Relaxed structures from a DFT study of the MnP-type NiSi(010) / C11b WSi2(110) junction

They can include metastable forms and reference structures, such as a clean host or a free molecule. Learned potentials proposed many of the starting structures, and made any amorphous part.

The stack (Ni70Si150W40), relaxed in r2SCAN under constraints:
260
Lattice="11.7824 0 0 1.2553 12.0588 0 0 0 35" pbc="T T F"
Si 10.072 0.249 6.5
Ni 6.308 0.54 6.5
Si 1.488 0.641 6.5
Ni 3.725 1.168 6.5
Si 5.611 2.66 6.5
Ni 1.846 2.952 6.5
Si 8.808 3.052 6.5
Ni 11.045 3.579 6.5
Si 1.149 5.072 6.5
Ni 9.167 5.364 6.5
Si 4.346 5.464 6.5
Ni 6.583 5.991 6.5
Si 8.469 7.484 6.5
Ni 4.705 7.776 6.5
Si 11.667 7.876 6.5
Ni 2.121 8.403 6.5
Si 4.007 9.896 6.5
Ni 12.025 10.187 6.5
Si 7.205 10.288 6.5
Ni 9.442 10.815 6.5
Ni 0.001 0.012 8.177
Si 8.019 0.304 8.177
Ni 9.905 1.796 8.177
Si 0.36 2.324 8.177
Ni 7.321 2.424 8.177
Si 3.557 2.716 8.177
Ni 5.443 4.208 8.177
Si 7.68 4.735 8.177
Ni 2.859 4.835 8.177
Si 10.878 5.127 8.177
Ni 0.981 6.62 8.177
Si 3.218 7.147 8.177
Ni 10.18 7.247 8.177
Si 6.416 7.539 8.177
Ni 8.302 9.032 8.177
Si 10.539 9.559 8.177
Ni 5.718 9.659 8.177
Si 1.954 9.951 8.177
Ni 3.84 11.444 8.177
Si 6.077 11.971 8.177
Si 10.072 0.249 9.853
Ni 6.308 0.54 9.853
Si 1.488 0.641 9.853
Ni 3.725 1.168 9.853
Si 5.611 2.66 9.853
Ni 1.846 2.952 9.853
Si 8.808 3.052 9.853
Ni 11.045 3.579 9.853
Si 1.149 5.072 9.853
Ni 9.167 5.364 9.853
Si 4.346 5.464 9.853
Ni 6.583 5.991 9.853
Si 8.469 7.484 9.853
Ni 4.705 7.776 9.853
Si 11.667 7.876 9.853
Ni 2.121 8.403 9.853
Si 4.007 9.896 9.853
Ni 12.025 10.187 9.853
Si 7.205 10.288 9.853
Ni 9.442 10.815 9.853
Ni 0.006 0.024 11.52
Si 8.046 0.299 11.526
Ni 9.909 1.794 11.507
Si 0.376 2.324 11.528
Ni 7.33 2.418 11.531
Si 3.565 2.725 11.525
Ni 5.446 4.217 11.525
Si 7.678 4.731 11.537
Ni 2.862 4.842 11.516
Si 10.871 5.134 11.508
Ni 0.962 6.631 11.543
Si 3.198 7.166 11.536
Ni 10.164 7.244 11.511
Si 6.404 7.531 11.543
Ni 8.283 9.022 11.539
Si 10.524 9.546 11.513
Ni 5.701 9.655 11.509
Si 1.964 9.963 11.534
Ni 3.845 11.453 11.531
Si 6.09 11.955 11.525
Ni 11.033 3.561 13.15
Si 1.105 5.004 13.139
Si 10.119 0.268 13.22
Ni 6.353 0.507 13.172
Si 1.499 0.673 13.202
Ni 3.754 1.177 13.191
Si 5.63 2.626 13.179
Ni 1.872 2.948 13.225
Si 8.826 2.99 13.233
Ni 9.173 5.327 13.188
Si 4.354 5.485 13.199
Ni 6.575 5.996 13.248
Si 8.436 7.43 13.173
Ni 4.693 7.788 13.192
Si 11.606 7.909 13.219
Ni 2.093 8.456 13.227
Si 3.988 9.892 13.215
Ni 12.01 10.183 13.163
Si 7.177 10.268 13.212
Ni 9.467 10.805 13.189
Ni 0.944 6.58 14.668
Ni 5.492 4.15 14.832
Ni 2.875 4.835 14.788
Si 7.704 4.752 14.832
Ni 8.236 8.98 14.78
Ni 3.884 11.507 14.787
Si 6.13 12.005 14.823
Ni 7.348 2.322 14.891
Si 0.273 2.436 14.899
Si 3.609 2.721 14.894
Si 3.111 7.217 14.869
Ni 10.124 7.203 14.874
Ni 0.132 0.132 14.954
Si 8.104 0.116 14.98
Ni 9.898 1.723 14.969
Si 10.956 5.036 14.954
Si 10.434 9.579 14.953
Ni 5.699 9.682 14.962
Si 6.264 7.485 15.079
Si 1.525 9.923 15.08
Si 4.559 5.492 16.345
Si 3.837 9.89 16.303
Ni 6.452 0.372 16.436
Ni 9.239 5.413 16.443
Si 11.739 7.446 16.442
Si 11.355 11.91 16.4
Si 8.803 3.132 16.462
Si 1.718 3.79 16.522
Si 8.24 7.447 16.543
Si 5.678 2.527 16.58
Si 7.479 10.138 16.613
Si 1.675 0.5 16.663
Ni 4.432 7.739 16.68
Ni 11.089 3.48 16.793
Ni 2.34 6.147 16.858
Ni 2.06 8.646 16.915
Ni 11.642 9.698 16.865
Ni 5.352 11.532 16.937
Ni 3.462 1.906 16.998
Ni 6.745 4.748 16.987
Si 9.692 6.634 18.546
Si 8.668 11.251 18.508
Si 0.593 0.107 18.739
Si 10.66 2.057 18.675
Si 11.411 4.741 18.696
Si 7.146 6.213 18.728
Si 5.434 8.164 18.719
Si 10.393 9.189 18.726
Si 3.164 0.581 18.846
W 5.614 1.157 18.789
Si 8.181 1.567 18.765
W 1.372 2.632 18.751
Si 3.879 3.249 18.762
Si 6.429 3.547 18.834
W 8.915 4.057 18.757
Si 2.122 5.094 18.801
W 4.645 5.677 18.788
W 12.186 7.175 18.796
Si 2.929 7.599 18.757
W 7.918 8.666 18.793
Si 1.139 9.753 18.777
W 3.662 10.159 18.788
Si 6.175 10.549 18.8
W 11.16 11.683 18.854
W 1.886 0.369 21.011
Si 4.412 0.867 21.026
Si 6.899 1.356 21.01
W 9.41 1.885 21.036
Si 11.909 2.387 20.986
Si 2.621 2.879 20.997
W 5.143 3.383 21.018
Si 7.677 3.878 21.018
Si 10.162 4.388 20.977
W 0.885 4.891 21.021
Si 3.4 5.394 21.023
Si 5.911 5.897 21.003
W 8.412 6.384 20.987
Si 10.913 6.902 20.985
Si 1.644 7.412 21.017
W 4.152 7.908 21.012
Si 6.673 8.395 21.011
Si 9.156 8.915 20.99
W 11.671 9.405 21.016
Si 2.397 9.916 21.016
Si 4.899 10.415 21.018
W 7.407 10.921 21.013
Si 9.901 11.416 21.009
Si 12.406 11.936 21.035
Si 0.646 0.12 23.294
Si 3.134 0.621 23.289
W 5.654 1.124 23.292
Si 8.17 1.625 23.283
Si 10.656 2.131 23.285
W 1.39 2.628 23.286
Si 3.904 3.133 23.289
Si 6.394 3.635 23.289
W 8.911 4.143 23.291
Si 11.423 4.641 23.284
Si 2.127 5.143 23.285
W 4.65 5.643 23.285
Si 7.173 6.145 23.27
Si 9.651 6.647 23.275
W 12.167 7.15 23.286
Si 2.905 7.655 23.287
Si 5.394 8.156 23.285
W 7.909 8.656 23.282
Si 10.423 9.159 23.28
Si 1.129 9.663 23.284
W 3.647 10.171 23.288
Si 6.17 10.67 23.276
Si 8.651 11.169 23.29
W 11.167 11.671 23.29
W 1.891 0.369 25.554
Si 4.41 0.872 25.554
Si 6.894 1.374 25.554
W 9.412 1.877 25.554
Si 11.931 2.38 25.554
Si 2.632 2.881 25.554
W 5.151 3.384 25.554
Si 7.669 3.887 25.554
Si 10.153 4.389 25.554
W 0.889 4.892 25.554
Si 3.408 5.394 25.554
Si 5.892 5.896 25.554
W 8.41 6.399 25.554
Si 10.929 6.902 25.554
Si 1.63 7.404 25.554
W 4.149 7.906 25.554
Si 6.667 8.409 25.554
Si 9.151 8.911 25.554
W 11.67 9.414 25.554
Si 2.406 9.916 25.554
Si 4.89 10.418 25.554
W 7.408 10.921 25.554
Si 9.927 11.424 25.554
Si 12.41 11.926 25.554
Si 0.65 0.119 27.827
Si 3.133 0.62 27.827
W 5.652 1.123 27.827
Si 8.171 1.626 27.827
Si 10.654 2.128 27.827
W 1.39 2.631 27.827
Si 3.909 3.133 27.827
Si 6.393 3.635 27.827
W 8.911 4.138 27.827
Si 11.43 4.641 27.827
Si 2.131 5.142 27.827
W 4.65 5.645 27.827
Si 7.168 6.148 27.827
Si 9.652 6.65 27.827
W 12.171 7.153 27.827
Si 2.907 7.655 27.827
Si 5.391 8.157 27.827
W 7.909 8.66 27.827
Si 10.428 9.163 27.827
Si 1.129 9.665 27.827
W 3.648 10.167 27.827
Si 6.166 10.67 27.827
Si 8.65 11.172 27.827
W 11.169 11.675 27.827

The stack (Ni70Si150W40), relaxed in r2SCAN under constraints:
260
Lattice="11.7824 0 0 1.2553 12.0588 0 0 0 35" pbc="T T F"
Si 10.072 0.249 6.5
Ni 6.308 0.54 6.5
Si 1.488 0.641 6.5
Ni 3.725 1.168 6.5
Si 5.611 2.66 6.5
Ni 1.846 2.952 6.5
Si 8.808 3.052 6.5
Ni 11.045 3.579 6.5
Si 1.149 5.072 6.5
Ni 9.167 5.364 6.5
Si 4.346 5.464 6.5
Ni 6.583 5.991 6.5
Si 8.469 7.484 6.5
Ni 4.705 7.776 6.5
Si 11.667 7.876 6.5
Ni 2.121 8.403 6.5
Si 4.007 9.896 6.5
Ni 12.025 10.187 6.5
Si 7.205 10.288 6.5
Ni 9.442 10.815 6.5
Ni 0.001 0.012 8.177
Si 8.019 0.304 8.177
Ni 9.905 1.796 8.177
Si 0.36 2.324 8.177
Ni 7.321 2.424 8.177
Si 3.557 2.716 8.177
Ni 5.443 4.208 8.177
Si 7.68 4.735 8.177
Ni 2.859 4.835 8.177
Si 10.878 5.127 8.177
Ni 0.981 6.62 8.177
Si 3.218 7.147 8.177
Ni 10.18 7.247 8.177
Si 6.416 7.539 8.177
Ni 8.302 9.032 8.177
Si 10.539 9.559 8.177
Ni 5.718 9.659 8.177
Si 1.954 9.951 8.177
Ni 3.84 11.444 8.177
Si 6.077 11.971 8.177
Si 10.072 0.249 9.853
Ni 6.308 0.54 9.853
Si 1.488 0.641 9.853
Ni 3.725 1.168 9.853
Si 5.611 2.66 9.853
Ni 1.846 2.952 9.853
Si 8.808 3.052 9.853
Ni 11.045 3.579 9.853
Si 1.149 5.072 9.853
Ni 9.167 5.364 9.853
Si 4.346 5.464 9.853
Ni 6.583 5.991 9.853
Si 8.469 7.484 9.853
Ni 4.705 7.776 9.853
Si 11.667 7.876 9.853
Ni 2.121 8.403 9.853
Si 4.007 9.896 9.853
Ni 12.025 10.187 9.853
Si 7.205 10.288 9.853
Ni 9.442 10.815 9.853
Si 8.023 0.311 11.523
Ni 9.894 1.799 11.55
Si 0.35 2.296 11.51
Ni 7.323 2.437 11.519
Si 3.568 2.731 11.501
Ni 5.451 4.218 11.514
Ni 2.881 4.849 11.538
Si 7.692 4.762 11.543
Si 10.895 5.145 11.52
Ni 1 6.629 11.525
Ni 10.198 7.262 11.533
Si 6.417 7.548 11.521
Ni 8.299 9.047 11.519
Ni 5.692 9.649 11.51
Si 10.547 9.565 11.527
Ni 3.802 11.424 11.536
Si 6.054 11.933 11.503
Ni 13.014 12.05 11.499
Si 3.233 7.165 11.56
Si 1.942 9.919 11.556
Ni 3.669 1.13 13.11
Ni 1.855 2.922 13.135
Si 10.054 0.188 13.192
Ni 6.281 0.513 13.159
Si 1.409 0.593 13.218
Si 5.582 2.63 13.173
Si 8.822 3.126 13.192
Ni 11.09 3.608 13.192
Si 1.225 5.072 13.203
Ni 9.215 5.394 13.202
Ni 6.606 6.04 13.208
Si 8.462 7.501 13.176
Ni 4.717 7.755 13.233
Si 11.7 7.887 13.212
Si 3.973 9.854 13.196
Ni 12.031 10.168 13.207
Si 7.136 10.301 13.211
Ni 9.424 10.805 13.174
Si 4.4 5.394 13.263
Ni 2.135 8.398 13.296
Ni 9.929 1.81 14.724
Si 0.402 2.35 14.805
Ni 7.356 2.442 14.784
Si 7.5 4.74 14.842
Ni 10.199 7.3 14.81
Ni 8.295 9.086 14.759
Ni 3.726 11.389 14.819
Si 4.669 0.025 14.902
Si 7.82 0.254 14.881
Si 3.533 2.513 14.882
Ni 2.934 4.755 14.919
Si 11.025 5.184 14.856
Ni 1.074 6.6 14.887
Si 3.305 7.093 14.912
Ni 5.649 9.733 14.923
Ni 11.759 0.015 15.019
Ni 5.336 3.983 14.976
Si 6.542 7.514 15.01
Si 10.467 9.617 14.953
Si 1.797 9.845 15.154
Si 9.079 5.762 16.217
Si 5.502 1.854 16.314
Si 9.858 0.284 16.354
Ni 1.981 2.821 16.423
Si 11.696 7.926 16.413
Si 9.071 3.027 16.524
Si 1.231 4.98 16.531
Ni 4.834 7.821 16.451
Si 7.17 9.871 16.513
Si 1.728 0.539 16.626
Si 4.805 5.517 16.555
Si 3.796 9.865 16.614
Ni 11.746 10.223 16.735
Ni 9.26 10.923 16.707
Ni 11.388 1.961 16.921
Ni 2.227 7.597 16.931
Ni 8.112 7.641 16.88
Ni 7.649 1.306 17.043
Ni 6.883 3.737 16.951
Ni 10.786 4.4 17.028
Si 2.945 1.738 18.45
Si 5.205 9.139 18.608
W 8.652 5.242 18.735
Si 1.915 6.149 18.738
Si 6.913 7.189 18.744
Si 10.23 10.092 18.696
Si 12.735 10.707 18.742
Si 7.169 0.03 18.782
W 9.705 0.589 18.809
Si 0.435 1.019 18.812
W 5.432 2.143 18.808
Si 7.907 2.706 18.816
Si 10.451 3.072 18.834
W 1.119 3.711 18.756
Si 3.682 4.128 18.756
Si 6.137 4.773 18.759
Si 11.146 5.826 18.759
W 4.395 6.625 18.796
Si 9.436 7.732 18.754
W 11.959 8.222 18.822
Si 2.647 8.804 18.795
W 7.694 9.675 18.833
W 3.46 11.21 18.81
Si 5.934 11.745 18.778
Si 8.431 0.394 21.013
Si 10.939 0.897 21.03
W 1.661 1.415 21.017
Si 4.162 1.904 20.983
Si 6.662 2.408 21.027
W 9.178 2.918 21.019
Si 11.704 3.417 21.016
Si 2.4 3.907 20.995
W 4.92 4.424 21.024
Si 7.428 4.933 21.003
Si 9.914 5.426 20.985
W 0.654 5.921 21.011
Si 3.167 6.433 21.017
Si 5.653 6.95 21.013
W 8.177 7.435 21.028
Si 10.695 7.935 21.029
Si 1.423 8.437 21.036
W 3.925 8.942 21.023
Si 6.425 9.456 21.018
Si 8.945 9.95 21.037
W 11.448 10.449 21.023
Si 2.189 10.949 21.025
Si 4.676 11.464 21.008
W 7.183 11.962 21.052
Si 7.17 0.151 23.299
W 9.685 0.658 23.297
Si 0.428 1.159 23.279
Si 2.908 1.658 23.292
W 5.419 2.165 23.297
Si 7.938 2.664 23.3
Si 10.429 3.167 23.297
W 1.163 3.669 23.296
Si 3.676 4.168 23.288
Si 6.163 4.674 23.289
W 8.683 5.173 23.292
Si 11.198 5.677 23.286
Si 1.902 6.177 23.294
W 4.42 6.682 23.299
Si 6.936 7.184 23.291
Si 9.424 7.687 23.294
W 11.944 8.186 23.298
Si 2.684 8.691 23.288
Si 5.165 9.194 23.297
W 7.682 9.694 23.3
Si 10.201 10.2 23.296
Si 12.687 10.703 23.293
W 3.422 11.205 23.296
Si 5.934 11.71 23.294
Si 8.444 0.402 25.563
Si 10.928 0.904 25.563
W 1.664 1.407 25.563
Si 4.183 1.91 25.563
Si 6.666 2.412 25.563
W 9.185 2.914 25.563
Si 11.704 3.417 25.563
Si 2.405 3.919 25.563
W 4.924 4.422 25.563
Si 7.442 4.925 25.563
Si 9.926 5.426 25.563
W 0.662 5.929 25.563
Si 3.181 6.432 25.563
Si 5.664 6.934 25.563
W 8.183 7.436 25.563
Si 10.702 7.939 25.563
Si 1.403 8.441 25.563
W 3.921 8.944 25.563
Si 6.44 9.447 25.563
Si 8.924 9.948 25.563
W 11.442 10.451 25.563
Si 2.179 10.954 25.563
Si 4.662 11.456 25.563
W 7.181 11.959 25.563
Si 7.167 0.151 27.836
W 9.686 0.653 27.836
Si 0.422 1.156 27.836
Si 2.906 1.658 27.836
W 5.425 2.161 27.836
Si 7.943 2.663 27.836
Si 10.427 3.165 27.836
W 1.163 3.668 27.836
Si 3.682 4.171 27.836
Si 6.165 4.673 27.836
W 8.684 5.175 27.836
Si 11.203 5.678 27.836
Si 1.904 6.18 27.836
W 4.423 6.683 27.836
Si 6.941 7.186 27.836
Si 9.425 7.687 27.836
W 11.943 8.19 27.836
Si 2.68 8.693 27.836
Si 5.163 9.195 27.836
W 7.682 9.697 27.836
Si 10.201 10.2 27.836
Si 12.684 10.702 27.836
W 3.42 11.205 27.836
Si 5.939 11.708 27.836

The stack (Ni69Si149W40), relaxed in r2SCAN under constraints:
258
Lattice="11.7824 0 0 1.2553 12.0588 0 0 0 35" pbc="T T F"
Si 10.072 0.249 6.5
Ni 6.308 0.54 6.5
Si 1.488 0.641 6.5
Ni 3.725 1.168 6.5
Si 5.611 2.66 6.5
Ni 1.846 2.952 6.5
Si 8.808 3.052 6.5
Ni 11.045 3.579 6.5
Si 1.149 5.072 6.5
Ni 9.167 5.364 6.5
Si 4.346 5.464 6.5
Ni 6.583 5.991 6.5
Si 8.469 7.484 6.5
Ni 4.705 7.776 6.5
Si 11.667 7.876 6.5
Ni 2.121 8.403 6.5
Si 4.007 9.896 6.5
Ni 12.025 10.187 6.5
Si 7.205 10.288 6.5
Ni 9.442 10.815 6.5
Ni 0.001 0.012 8.177
Si 8.019 0.304 8.177
Ni 9.905 1.796 8.177
Si 0.36 2.324 8.177
Ni 7.321 2.424 8.177
Si 3.557 2.716 8.177
Ni 5.443 4.208 8.177
Si 7.68 4.735 8.177
Ni 2.859 4.835 8.177
Si 10.878 5.127 8.177
Ni 0.981 6.62 8.177
Si 3.218 7.147 8.177
Ni 10.18 7.247 8.177
Si 6.416 7.539 8.177
Ni 8.302 9.032 8.177
Si 10.539 9.559 8.177
Ni 5.718 9.659 8.177
Si 1.954 9.951 8.177
Ni 3.84 11.444 8.177
Si 6.077 11.971 8.177
Si 10.072 0.249 9.853
Ni 6.308 0.54 9.853
Si 1.488 0.641 9.853
Ni 3.725 1.168 9.853
Si 5.611 2.66 9.853
Ni 1.846 2.952 9.853
Si 8.808 3.052 9.853
Ni 11.045 3.579 9.853
Si 1.149 5.072 9.853
Ni 9.167 5.364 9.853
Si 4.346 5.464 9.853
Ni 6.583 5.991 9.853
Si 8.469 7.484 9.853
Ni 4.705 7.776 9.853
Si 11.667 7.876 9.853
Ni 2.121 8.403 9.853
Si 4.007 9.896 9.853
Ni 12.025 10.187 9.853
Si 7.205 10.288 9.853
Ni 9.442 10.815 9.853
Si 7.989 0.343 11.514
Ni 9.904 1.817 11.513
Si 0.347 2.319 11.525
Ni 7.307 2.447 11.547
Si 3.557 2.718 11.524
Ni 5.428 4.21 11.529
Si 7.667 4.738 11.523
Ni 2.844 4.826 11.519
Si 10.876 5.126 11.531
Ni 0.97 6.617 11.533
Si 3.215 7.12 11.507
Ni 10.173 7.249 11.517
Si 6.433 7.54 11.525
Ni 8.298 9.031 11.523
Si 10.557 9.546 11.526
Ni 5.72 9.668 11.517
Si 1.976 9.943 11.522
Ni 3.857 11.438 11.527
Ni 1.264 12.057 11.516
Si 6.103 11.996 11.554
Si 10.083 0.233 13.144
Ni 4.718 7.746 13.138
Ni 9.412 10.838 13.108
Si 1.512 0.602 13.193
Ni 3.733 1.191 13.21
Ni 1.824 2.912 13.167
Si 8.807 3.058 13.221
Ni 11.038 3.604 13.233
Si 1.126 5.043 13.183
Si 4.319 5.428 13.22
Ni 9.162 5.359 13.173
Ni 6.577 5.987 13.206
Si 8.465 7.463 13.205
Si 11.672 7.903 13.201
Ni 2.161 8.376 13.186
Si 4.012 9.856 13.209
Ni 12.082 10.171 13.2
Si 7.189 10.309 13.188
Ni 6.289 0.561 13.296
Si 5.587 2.711 13.251
Ni 9.924 1.722 14.82
Si 0.361 2.243 14.831
Ni 7.315 2.457 14.824
Ni 2.741 4.81 14.807
Ni 0.99 6.629 14.811
Ni 8.291 9.056 14.795
Si 10.466 9.77 14.78
Si 8.162 0.247 14.92
Ni 5.396 4.281 14.912
Si 7.622 4.789 14.939
Si 3.269 7.017 14.857
Ni 10.258 7.354 14.946
Ni 5.77 9.647 14.878
Ni 3.838 11.365 14.91
Ni 1.3 11.964 14.866
Si 5.998 11.973 14.905
Si 3.591 2.731 14.951
Si 10.766 5.165 14.96
Si 6.271 7.439 14.964
Si 1.924 9.783 15.003
Ni 6.363 0.639 16.187
Si 8.435 7.444 16.32
Si 11.362 11.458 16.317
Si 1.534 0.697 16.427
Ni 1.881 2.981 16.4
Si 8.807 2.973 16.37
Ni 11.021 3.443 16.39
Si 4.046 9.695 16.394
Si 1.009 5.035 16.497
Si 5.548 2.787 16.606
Ni 4.602 7.492 16.612
Si 11.803 7.699 16.63
Si 7.621 10.444 16.552
Ni 9.036 5.278 16.688
Ni 2.221 8.125 16.692
Ni 3.829 1.102 16.775
Ni 6.674 6.124 16.788
Ni 9.92 9.184 16.909
Si 2.559 4.217 18.385
Si 3.343 6.656 18.484
Si 8.55 0.733 18.629
Si 11.831 3.738 18.566
W 5.097 4.645 18.629
Si 7.603 5.12 18.632
Si 5.767 7.268 18.605
Si 1.441 8.946 18.643
Si 6.518 9.683 18.605
Si 4.772 11.654 18.613
W 6.018 0.176 18.652
Si 11.033 1.229 18.722
W 1.761 1.643 18.712
Si 4.212 2.299 18.705
Si 6.853 2.657 18.675
W 9.334 3.198 18.719
Si 10.099 5.715 18.682
W 0.798 6.291 18.689
W 3.971 9.272 18.742
Si 9.021 10.34 18.69
W 11.494 10.853 18.736
Si 2.251 11.271 18.697
W 8.301 7.687 18.762
Si 10.765 8.175 18.77
Si 3.793 4.476 20.849
Si 7.269 0.452 20.905
Si 0.527 1.46 20.935
Si 3.011 1.953 20.924
W 5.531 2.448 20.909
Si 8.053 2.956 20.945
Si 10.571 3.47 20.932
W 1.285 3.976 20.89
Si 6.268 4.965 20.864
W 8.796 5.462 20.928
Si 11.328 5.98 20.921
Si 2.035 6.493 20.879
W 4.527 6.977 20.905
Si 7.02 7.47 20.914
W 12.042 8.514 20.939
Si 2.764 8.98 20.927
Si 5.272 9.488 20.929
W 7.78 10 20.918
Si 10.287 10.513 20.939
Si 12.793 11.024 20.944
W 3.533 11.504 20.946
Si 6.036 12.011 20.893
W 9.783 0.963 20.966
Si 9.529 7.99 20.959
W 6.034 0.199 23.198
Si 8.545 0.704 23.202
Si 11.04 1.209 23.204
W 1.775 1.714 23.203
Si 4.291 2.211 23.188
Si 6.773 2.714 23.195
W 9.295 3.22 23.202
Si 11.823 3.723 23.182
Si 2.519 4.223 23.169
W 5.03 4.717 23.181
Si 7.542 5.223 23.185
Si 10.038 5.726 23.193
W 0.774 6.234 23.192
Si 3.287 6.727 23.18
Si 5.769 7.228 23.18
W 8.285 7.738 23.202
Si 10.807 8.243 23.203
Si 1.515 8.744 23.203
W 4.031 9.24 23.2
Si 6.545 9.745 23.196
Si 9.028 10.25 23.197
W 11.552 10.751 23.211
Si 2.289 11.254 23.199
Si 4.776 11.756 23.194
Si 7.277 0.452 25.463
W 9.795 0.955 25.463
Si 0.532 1.457 25.463
Si 3.015 1.959 25.463
W 5.534 2.462 25.463
Si 8.052 2.965 25.463
Si 10.536 3.467 25.463
W 1.272 3.969 25.463
Si 3.791 4.472 25.463
Si 6.275 4.974 25.463
W 8.793 5.477 25.463
Si 11.312 5.98 25.463
Si 2.013 6.481 25.463
W 4.532 6.984 25.463
Si 7.05 7.487 25.463
Si 9.534 7.989 25.463
W 12.053 8.491 25.463
Si 2.789 8.994 25.463
Si 5.273 9.496 25.463
W 7.791 9.999 25.463
Si 10.31 10.502 25.463
Si 12.793 11.003 25.463
W 3.53 11.506 25.463
Si 6.048 12.009 25.463
W 6.035 0.201 27.736
Si 8.553 0.704 27.736
Si 11.037 1.206 27.736
W 1.773 1.708 27.736
Si 4.292 2.211 27.736
Si 6.776 2.713 27.736
W 9.294 3.216 27.736
Si 11.813 3.718 27.736
Si 2.514 4.22 27.736
W 5.033 4.723 27.736
Si 7.551 5.226 27.736
Si 10.035 5.728 27.736
W 0.771 6.23 27.736
Si 3.29 6.733 27.736
Si 5.774 7.235 27.736
W 8.292 7.738 27.736
Si 10.811 8.241 27.736
Si 1.512 8.742 27.736
W 4.031 9.245 27.736
Si 6.549 9.748 27.736
Si 9.033 10.25 27.736
W 11.552 10.752 27.736
Si 2.288 11.255 27.736
Si 4.771 11.757 27.736
